Relaxed structures: amorphous Ge33S38Te29

A learned potential made each cell by melting and quenching, and DFT then relaxed it at 0 K.

A cell of the glass, with its volume free (Ge33S38Te29), relaxed in r2SCAN+rVV10:
100
Lattice="14.3886 0 0 0 14.3886 0 0 0 14.3886" pbc="T T T"
Ge 3.06 11.422 0.145
S 7.089 1.004 0.226
Ge 0.007 5.466 0.45
S 3.268 9.239 0.686
Ge 7.457 7.255 0.79
S 11.533 9.221 0.787
Te 3.188 0.599 1.011
S 9.736 4.484 0.998
Te 3.816 4.282 1.068
Ge 1.135 8.769 1.237
Te 13.463 3.217 1.351
Ge 5.644 13.983 1.395
S 7.084 9.356 1.494
Te 10.093 12.878 1.681
Te 12.418 14.323 1.9
S 0.694 6.761 2.13
Te 2.155 12.741 2.172
Ge 11.318 4.058 2.506
Ge 8.437 5.632 2.473
S 6.666 4.206 2.623
S 0.446 10.147 2.782
Te 2.92 3.019 3.473
Ge 7.731 9.494 3.661
S 11.722 5.84 3.75
Te 10.478 2.011 3.941
S 3.613 6.898 3.9
S 9.918 9.272 3.871
Te 6.526 0.875 3.952
S 7.222 11.645 4.046
Ge 13.427 8.932 4.318
Ge 6.835 3.419 4.719
Ge 9.684 6.407 4.688
S 3.917 10.33 4.761
S 12.707 11.262 4.806
Ge 0.431 3.89 4.898
Ge 10.23 11.465 4.903
Ge 3.698 4.951 5.053
S 6.867 7.981 5.054
Te 13.793 1.425 5.246
Ge 4.635 8.292 5.289
Te 4.548 14.009 5.405
Ge 5.589 11.585 5.602
Te 9.228 3.684 5.759
S 0.695 8.659 6.01
S 5.679 4.693 6.125
Te 0.953 13.836 6.511
Ge 13.234 12.296 6.737
Te 2.182 4.101 6.927
S 11.526 13.8 6.856
Te 12.607 4.703 7.098
S 9.814 10.604 7.105
S 4.012 7.665 7.349
Te 11.508 7.235 7.412
S 8.079 13.763 7.54
Ge 13.81 8.429 7.788
Te 6.522 10.631 7.843
Ge 9.985 12.622 7.952
Ge 4.267 9.59 8.474
S 6.305 2.066 8.638
Te 2.383 11.45 8.586
Te 13.23 10.753 8.849
Te 8.564 5.31 9.121
Ge 7.911 0.68 9.338
Te 4.109 13.408 9.34
S 9.806 1.823 9.529
Ge 13.764 4.793 9.471
S 13.069 0.48 9.724
S 0.953 3.184 9.732
Te 0.545 7.113 9.79
Ge 6.625 3.789 10.021
Te 4.341 4.995 10.09
S 8.612 9.118 10.134
S 10.355 12.558 10.158
Ge 11.034 0.266 10.556
Ge 7.833 7.103 10.788
Ge 13.777 2.191 10.992
Te 4.065 9.098 11.021
S 12.393 3.949 11.089
S 7.419 13.998 11.252
Ge 5.43 6.955 11.353
S 11.954 8.929 11.49
Ge 3.981 13.227 11.918
Ge 9.808 9.225 12.007
S 4.23 1.131 12.149
S 7.293 3.232 12.082
Ge 6.433 1.213 12.526
S 2.112 12.151 12.578
S 10.858 0.774 12.729
Te 0.491 1.069 13.041
Te 9.207 6.9 13.101
S 9.238 11.048 13.088
S 12.833 12.041 13.2
Te 1.984 4.635 13.374
Ge 12.763 8.372 13.519
S 0.474 9.007 13.484
S 12.583 6.174 13.738
Te 5.515 11.986 13.713
Ge 12.681 14.236 13.665
Te 5.263 6.565 13.935
Ge 11.087 11.263 14.351

A cell of the glass, with its volume free (Ge33S38Te29), relaxed in r2SCAN+rVV10:
100
Lattice="14.4723 0 0 0 14.4723 0 0 0 14.4723" pbc="T T T"
S 10.358 3.85 0.008
Ge 12.876 11.409 0.105
S 13.152 13.607 0.052
Te 13.901 5.219 0.316
Ge 2.215 5.377 0.323
Te 9.7 0.283 0.368
Ge 8.926 5.537 0.525
Te 4.65 1.777 0.978
S 10.914 10.886 1.147
Te 5.24 12.203 1.269
S 9.975 7.307 1.376
Te 0.568 10.826 1.421
Te 6.691 4.705 1.597
Te 13.475 2.216 1.792
Ge 10.318 12.857 2.028
Ge 14.433 13.387 1.957
Ge 1.438 1.165 2.435
Te 3.079 3.595 2.376
S 13.582 7.979 2.605
Te 4.197 10.009 2.577
Ge 13.578 5.79 2.882
S 9.997 1.924 3.467
Ge 10.185 6.741 3.539
Te 6.542 8.187 3.47
Te 8.328 12.574 3.689
Ge 12.132 1.303 3.783
S 11.675 5.076 3.808
Te 12.293 13.162 3.779
S 0.822 4.926 3.944
Ge 2.82 11.705 4.309
Te 8.003 5.765 4.464
S 10.605 8.66 4.619
Ge 12.851 8.725 4.594
Ge 8.749 0.49 4.7
Te 6.665 2.059 4.695
S 2.776 8.113 4.746
S 3.786 13.806 4.67
Te 0.129 10.699 4.856
Ge 4.846 7.599 5.361
S 13.032 1.893 5.748
Te 4.614 5.021 5.78
Ge 1.604 6.265 5.833
S 13.621 7.147 6.077
S 3.48 10.947 6.415
S 9.834 0.012 6.595
S 10.097 3.664 6.807
Ge 3.92 13.082 6.771
S 3.545 2.131 6.868
Ge 11.202 1.739 7.03
Ge 5.732 1.544 7.058
Te 5.669 8.842 7.521
Te 14.135 10.869 7.575
Te 6.238 13.609 7.84
Te 9.509 7.113 8.011
Ge 14.162 8.331 7.957
Ge 5.587 4.831 8.206
S 2.214 13.582 8.2
S 6.699 2.931 8.543
Ge 6.968 6.865 8.534
S 1.354 6.995 8.498
Ge 2.572 1.246 8.691
Ge 10.43 4.779 8.719
S 0.698 2.503 8.878
S 12.671 4.77 9.039
S 11.627 0.965 9.063
S 12.5 8.355 9.463
S 3.794 4.955 9.579
S 7.605 10.982 9.701
S 10.99 11.766 9.673
Ge 13.591 1.39 10.061
Te 3.648 9.531 10.318
S 3.867 1.267 10.506
Ge 12.989 6.443 10.5
Te 9.155 3.628 10.626
S 7.197 7.508 10.658
Ge 9.626 10.115 10.717
Te 14.426 13.553 10.904
Te 1.047 6.831 11.141
S 8.637 14.351 11.133
Ge 4.052 3.417 11.191
Ge 7.505 12.418 11.34
Ge 12.092 12.465 11.429
Ge 5.358 8.187 11.722
S 5.46 12.944 12.056
S 6.035 3.31 12.169
S 11.588 6.371 12.222
Ge 11.002 4.182 12.337
Te 12.828 2.285 12.413
S 12.728 10.564 12.513
Ge 10.078 13.441 12.627
Te 1.908 3.591 12.718
Te 2.445 10.501 12.655
S 4.425 6.488 12.915
S 8.916 11.46 12.859
S 8.113 6.282 13.083
S 6.253 9.489 13.319
Ge 4.851 11.231 13.395
Ge 6.183 5.174 13.485
Te 0.474 7.668 13.827
Te 2.358 0.754 14.335

A cell of the glass, with its volume free (Ge33S38Te29), relaxed in r2SCAN+rVV10:
100
Lattice="14.3616 0 0 0 14.3616 0 0 0 14.3616" pbc="T T T"
Te 9.402 6.51 0.033
Te 14.352 1.212 0.196
Te 12.528 5.3 0.408
S 10.901 13.614 0.356
Te 4.334 5.475 0.522
Te 13.1 8.066 0.699
Te 1.876 4.311 1.023
Te 14.254 11.322 1.079
Te 9.897 2.742 1.156
S 7.258 11.344 1.365
Ge 2.331 1.65 1.576
Ge 6.923 9.154 1.784
Ge 10.613 0.439 2.226
Te 6.846 2.659 2.319
Te 2.393 12.635 2.251
Ge 10.487 7.267 2.53
Ge 9.115 11.261 3.05
S 8.699 8.696 3.084
Te 4.764 8.915 3.161
S 8.769 14.024 3.326
S 13.151 3.241 3.391
S 12.466 14.298 3.375
Ge 1.182 10.596 3.514
Te 4.922 13.325 3.45
S 0.309 6.574 3.554
Te 4.349 2.769 3.658
Te 9.696 5.102 3.883
Te 7.13 6.167 3.926
Ge 5.558 11.015 4.567
Ge 14.209 4.709 4.698
Ge 12.444 1.662 4.803
S 12.053 9.029 4.837
S 7.72 11.233 4.985
S 0.027 11.977 5.049
Ge 13.595 7.482 5.314
S 1.788 3.979 5.469
Ge 9.469 14.246 5.457
S 2.191 0.32 5.644
Ge 4.495 0.718 5.608
S 10.363 1.934 5.586
Te 5.873 4.417 5.553
S 10.826 12.467 5.66
Ge 13.455 10.312 6.102
S 12.902 5.594 6.274
Ge 1.271 2.08 6.582
S 0.571 8.696 6.607
Te 4.049 10.92 6.69
S 7.69 0.122 6.762
S 13.455 1.569 6.761
S 7.322 8.686 7.379
Ge 7.4 6.185 7.662
S 9.709 6.203 7.698
S 4.053 7.049 7.667
Ge 10.615 11.661 7.727
Ge 5.116 8.979 8.084
S 12.595 10.758 8.138
Te 4.57 3.007 8.262
Ge 8.686 10.209 8.549
Ge 1.988 2.782 8.847
Ge 8.23 13.639 8.796
S 8.607 2.954 8.871
S 12.172 3.916 9.138
S 7.138 11.72 9.085
Ge 10.05 4.611 9.167
Ge 4.711 5.489 9.231
S 10.41 13.374 9.162
S 1.238 4.821 9.546
Te 1.926 12.105 9.463
Te 3.905 13.989 9.708
S 12.629 7.451 9.831
S 6.739 6.048 9.917
S 5.21 9.494 10.252
S 7.109 0.347 10.382
S 1.859 8.481 10.356
S 9.252 9.145 10.478
Ge 12.264 5.406 10.812
Ge 3.134 10.223 10.819
Ge 2.272 1.404 10.869
Ge 8.353 2.128 10.932
Ge 3.028 4.999 10.953
Ge 11.431 8.925 11.045
S 10.056 5.362 11.289
Te 13.107 10.781 11.631
S 10.339 1.376 11.696
Ge 0.12 8.395 11.943
S 3.262 3.053 12.083
Te 0.564 14.283 12.235
Te 6.958 3.576 12.595
Te 14.043 4.688 12.561
Te 3.388 6.922 12.711
Te 3.708 10.893 13.287
Ge 8.147 10.742 13.437
Ge 11.025 8.45 13.466
Ge 9.612 0.827 13.738
Te 7.073 8.03 13.774
S 7.578 14.274 13.834
Te 3.993 0.497 14.102
Te 1.564 9.368 14.246
Ge 6.25 1.686 14.325
S 10.225 10.331 14.325

A cell of the glass, with its volume free (Ge33S38Te29), relaxed in r2SCAN+rVV10:
100
Lattice="14.359 0 0 0 14.359 0 0 0 14.359" pbc="T T T"
S 1.273 12.696 0.039
Te 9.975 0.991 0.505
Ge 3.501 1.112 0.854
S 10.333 7.173 0.905
Ge 0.602 3.605 1
Te 12.442 3.049 1.126
Te 7.979 4.628 1.115
Te 8.243 11.252 1.064
Ge 6.675 2.392 1.237
S 4.51 3.048 1.269
Te 3.738 7.046 1.38
Ge 11.582 8.869 1.621
Te 13.847 7.71 2.15
Ge 5.507 8.801 2.204
Te 0.788 10.085 2.304
S 3.249 14.138 2.572
S 4.669 10.83 2.85
S 14.324 0.089 2.873
Te 10.307 14.238 3.032
Ge 12.572 1.41 3.15
Ge 8.719 10.009 3.294
S 6.791 1.533 3.379
Te 1.422 3.97 3.447
Ge 3.133 5.967 3.643
S 10.886 9.613 3.646
Te 7.283 7.896 3.827
Te 10.17 3.996 3.896
Te 5.447 4.907 4.162
Ge 8.786 1.813 4.258
Ge 3.655 1.184 4.424
Ge 5.599 11.545 4.807
S 2.382 7.639 4.897
Te 8.165 11.87 5.028
Ge 0.404 13.682 4.974
S 1.568 11.83 5.133
Te 12.159 2.768 5.328
S 4.86 13.59 5.495
S 12.651 13.582 5.759
S 1.739 0.807 5.963
Te 13.021 6.665 6.053
S 8.138 5.227 6.56
Ge 1.171 6.861 6.627
Te 4.292 10.104 6.587
S 12.214 10.245 6.607
Ge 5.813 5.016 6.696
Ge 2.924 12.788 6.816
Te 8.62 1.276 7.011
S 8.394 8.756 7.192
S 2.077 4.909 7.256
S 4.888 3.086 7.517
S 5.278 6.897 7.602
Ge 12.518 12.218 7.555
Ge 12.923 8.525 7.87
Ge 9.048 3.728 7.956
S 10.503 12.889 8.31
Te 1.153 8.756 8.39
S 11.152 4.17 8.523
S 7.173 12.02 8.466
Ge 7.403 7.125 8.643
S 13.109 1.231 8.724
Ge 6.516 2.149 8.657
S 14.349 12.29 8.798
Ge 8.265 10.092 8.924
Ge 5.353 10.786 8.897
Ge 1.902 5.115 9.502
Te 11.265 7.63 9.636
S 7.691 3.749 9.705
Ge 11.626 2.398 9.884
S 5.834 0.518 9.955
S 6.424 9.129 10.024
S 14.219 5.929 10.062
Ge 13.792 13.992 10.165
S 1.578 3.094 10.436
S 3.597 6.157 10.396
Te 3.562 11.899 10.426
S 9.756 1.34 10.485
Ge 10.333 13.523 10.486
Te 10.21 9.975 10.671
S 1.157 0.017 11.43
Ge 4.443 1.795 11.388
Ge 14.293 4.208 11.501
S 12.249 13.259 11.59
S 12.391 3.073 11.862
Te 8.577 12.407 11.908
S 5.869 3.692 12.144
S 8.886 6.216 12.126
Te 0.665 9.34 12.217
Te 3.34 9.837 12.253
Ge 3.847 5.086 12.49
S 5.453 6.866 12.876
Ge 7.092 5.38 13.111
Te 4.439 14.084 13.24
Ge 9.363 8.164 13.381
Ge 14.315 0.069 13.535
Te 0.364 5.597 13.686
Te 7.388 0.394 13.975
S 1.642 1.926 14.153
Te 6.774 9.254 14.214
Ge 0.063 10.833 14.303
Te 11.789 10.875 14.291

A cell of the glass, with its volume free (Ge33S38Te29), relaxed in r2SCAN+rVV10:
100
Lattice="14.3279 0 0 0 14.3279 0 0 0 14.3279" pbc="T T T"
S 11.183 9.661 0.266
S 13.967 3.545 0.418
S 12.432 0.551 0.514
Ge 6.693 13.95 0.55
S 4.628 9.017 0.778
Te 1.066 7.385 1.022
Ge 10.497 11.665 1.019
Ge 1.977 12.886 1.016
S 10.478 3.578 1.266
S 4.234 12.549 1.321
Te 6.632 3.076 1.372
Ge 8.952 1.965 1.482
Te 7.879 11.637 1.622
Te 7.599 7.363 2.061
Ge 13.691 10.831 2.53
Te 3.312 3.627 2.737
S 0.744 12.819 2.825
Te 1.504 1.562 2.95
S 11.649 11.967 2.851
S 9.754 0.538 3.04
S 2.633 10.142 3.438
Ge 8.177 13.389 3.638
Ge 8.852 5.932 3.87
S 4.35 6.791 3.914
Te 0.226 6.708 4.038
Te 5.819 0.11 4.114
S 11.026 6.075 4.137
S 12.51 3.087 4.176
Ge 2.501 5.482 4.341
Te 8.42 3.504 4.489
Ge 3.717 8.717 4.76
S 13.694 10.518 4.983
S 1.347 1.481 5.339
S 12.853 13.919 5.32
Ge 1.534 10.582 5.363
Te 5.856 10.151 5.46
Ge 13.456 1.722 5.598
Ge 10.941 4.148 5.559
Te 9.149 12.034 5.593
Te 7.985 7.566 5.782
S 2.27 12.502 6.277
Te 5.319 3.88 6.356
Te 13.761 5.724 6.491
S 2.362 8.82 6.52
Ge 11.025 13.597 6.546
Ge 4.376 11.956 6.817
Te 5.903 14.068 6.85
Te 2.702 4.826 6.867
Ge 11.85 10.188 6.942
S 9.931 1.064 7.222
Ge 6.747 5.867 7.345
S 13.416 2.415 7.718
S 11.754 12.207 8.131
Ge 6.078 9.573 8.167
Ge 11.174 2.699 8.329
Ge 13.845 7.461 8.441
S 13.444 9.625 8.522
Te 8.784 5.022 8.655
S 8.153 9.749 8.772
Te 5.024 7.227 8.884
S 4.506 11.021 8.851
Te 1.102 0.501 8.955
Ge 5.005 2.369 8.962
S 1.619 7.358 9.231
Te 7.647 2.686 9.712
S 12.559 6.138 9.77
Te 7.349 13.431 10.237
Te 3.764 4.392 10.329
Ge 9.083 11.348 10.393
Ge 11.878 1.421 10.643
Te 2.723 13.35 10.679
S 10.465 8.515 11.089
Te 0.194 1.864 11.187
Te 6.714 7.295 11.367
Ge 1.249 7.446 11.386
Te 11.408 13.185 11.455
Ge 12.296 7.398 11.59
Te 4.42 1.041 11.745
S 3.169 8.348 12.033
S 13.955 8.825 12
S 1.001 5.339 12.079
S 11.064 2.897 12.187
Ge 5.435 5.158 12.154
S 4.919 11.335 12.22
Ge 6.045 13.32 12.456
Ge 0.532 13.717 12.481
S 8.258 10.74 12.608
Te 7.016 3.13 12.733
Ge 9.631 9.109 13.082
S 11.986 6.221 13.47
Te 8.502 6.801 13.817
S 8.857 0.596 13.919
Ge 14.1 5.606 13.904
Ge 10.791 13.667 13.883
S 1.664 11.084 14.003
S 4.427 5.506 14.15
Ge 3.369 7.468 14.074
Ge 3.904 10.925 14.143
S 1.76 0.421 14.184
Ge 11.955 2.646 14.203

A cell of the glass, with its volume free (Ge33S38Te29), relaxed in r2SCAN+rVV10:
100
Lattice="14.416 0 0 0 14.416 0 0 0 14.416" pbc="T T T"
S 3.857 0.764 0.034
S 8.03 12.029 0.228
S 6.918 3.083 0.267
Ge 9.012 10.006 0.39
Te 13.704 6.704 0.685
S 12.231 14.122 0.86
S 0.534 2.493 0.989
S 1.091 13.28 1.161
S 11.085 10.088 1.271
Ge 14.203 0.498 1.644
Ge 7.846 6.971 1.623
S 5.762 6.12 1.75
S 7.426 9.155 1.711
S 0.87 9.933 1.823
Ge 3.227 13.898 1.92
S 6.442 0.395 2.139
Ge 6.075 2.6 2.285
S 9.813 1.948 2.401
Te 1.275 5.967 2.427
Ge 11.13 0.189 2.735
S 4.024 3.328 2.703
Ge 3.442 11.205 2.709
Ge 1.782 8.402 3.188
Ge 10.859 11.076 3.245
S 9.711 12.983 3.21
S 3.902 8.921 3.393
S 8.909 6.335 3.529
Ge 3.094 1.419 3.64
S 7.125 3.573 4.002
S 12.195 7.804 4.149
S 12.88 11.386 4.104
Te 13.28 0.738 4.27
Te 5.821 11.646 4.267
Ge 6.27 14.189 4.255
Ge 8.802 2.192 4.392
Te 12.61 3.494 4.518
Ge 10.018 7.968 4.592
S 9.399 10.101 4.621
Te 1.843 12.556 4.684
S 1.508 2.507 4.993
S 4.595 0.82 5.281
Ge 12.907 9.518 5.424
S 8.065 0.379 5.487
Te 1.02 9.009 5.597
S 6.744 8.582 5.87
S 3.828 6.575 6.046
Te 10.52 3.064 6.161
Ge 3.99 12.617 6.212
S 10.087 7.308 6.734
Ge 2.08 2.955 7.105
S 4.278 3.165 7.347
Ge 7.92 7.338 7.311
S 7.351 11.799 7.458
Te 7.314 4.876 7.582
Ge 4.762 5.314 7.57
Te 14.03 12.413 7.564
Ge 2.525 7.621 7.714
Ge 6.287 9.806 7.702
S 0.894 4.73 7.808
Ge 12.662 10.18 7.858
Te 3.781 10.19 8.016
S 1.64 1.246 8.529
S 10.616 10.624 8.748
Te 4.969 14.362 8.899
Te 13.912 8.246 9.047
Te 9.305 14.328 9.058
S 7.397 8.504 9.163
Ge 7.03 12.904 9.377
Ge 1.745 4.771 9.92
Te 3.955 6.249 9.888
Te 10.387 6.59 9.979
Ge 10.963 12.449 9.986
Te 13.346 13.352 10.075
Ge 2.376 2.367 10.376
Te 12.196 3.077 10.404
Te 4.868 1.896 10.948
Te 1.713 10.524 10.925
S 8.442 3.244 11.099
S 7.134 11.409 11.058
Ge 9.307 1.231 11.436
Ge 10.303 4.519 11.411
Ge 12.666 7.657 11.364
Te 0.288 5.799 11.816
S 1.067 1.493 12.015
S 10.532 12.184 12.19
Te 6.693 6.153 12.322
Te 3.255 12.246 12.324
Te 11.718 1.268 12.385
Ge 8.352 12.55 12.53
S 7.68 0.259 12.609
Te 9.573 8.742 12.609
Te 13.987 10.404 12.708
Te 3.138 4.493 13.41
Te 3.187 8.106 13.476
S 10.422 4.962 13.644
Ge 8.811 6.524 13.752
Ge 2.21 2.072 13.883
Te 4.546 10.364 14.07
Ge 5.632 4.852 14.285
Ge 0.777 8.736 14.326
